Relaxed crystal structures

Sc6TeO12 (R-3), relaxed in HSE06:
{"group": "R-3", "cell": {"a": 9.243, "c": 8.721}, "sites": [["Sc", "18f", 0.0334, 0.2484, 0.6399], ["Te", "3a", 0, 0, 0], ["O", "18f", 0.0248, 0.2183, 0.396], ["O", "18f", 0.0266, 0.1866, 0.8822]]}

K4BeAs2 (R-3m), relaxed in HSE06:
{"group": "R-3m", "cell": {"a": 5.695, "c": 25.924}, "sites": [["K", "6c", 0, 0, 0.2086], ["K", "6c", 0, 0, 0.3768], ["Be", "3a", 0, 0, 0], ["As", "6c", 0, 0, 0.08]]}

Bi8Te3 (R-3m), relaxed in HSE06:
{"group": "R-3m", "cell": {"a": 4.489, "c": 65.954}, "sites": [["Bi", "6c", 0, 0, 0.0928], ["Bi", "6c", 0, 0, 0.1788], ["Bi", "6c", 0, 0, 0.3633], ["Bi", "6c", 0, 0, 0.4506], ["Te", "3a", 0, 0, 0], ["Te", "6c", 0, 0, 0.278]]}

Sr5CaO6 (C2/m), relaxed in HSE06:
{"group": "C2/m", "cell": {"a": 6.246, "b": 10.82, "c": 6.241, "beta": 109.48}, "sites": [["Sr", "2a", 0, 0, 0], ["Sr", "4g", 0, 0.335, 0], ["Sr", "4h", 0, 0.1669, 0.5], ["Ca", "2d", 0, 0.5, 0.5], ["O", "4i", 0.2577, 0, 0.7442], ["O", "8j", 0.2439, 0.3381, 0.7459]]}

Ca2Zr3O8 (C2/m), relaxed in HSE06:
{"group": "C2/m", "cell": {"a": 11.309, "b": 6.496, "c": 5.415, "beta": 110.99}, "sites": [["Ca", "4i", 0.2801, 0, 0.8491], ["Zr", "2a", 0, 0, 0], ["Zr", "4h", 0, 0.2637, 0.5], ["O", "4i", 0.1007, 0, 0.4118], ["O", "4i", 0.3976, 0, 0.5686], ["O", "8j", 0.1101, 0.2183, 0.8958]]}
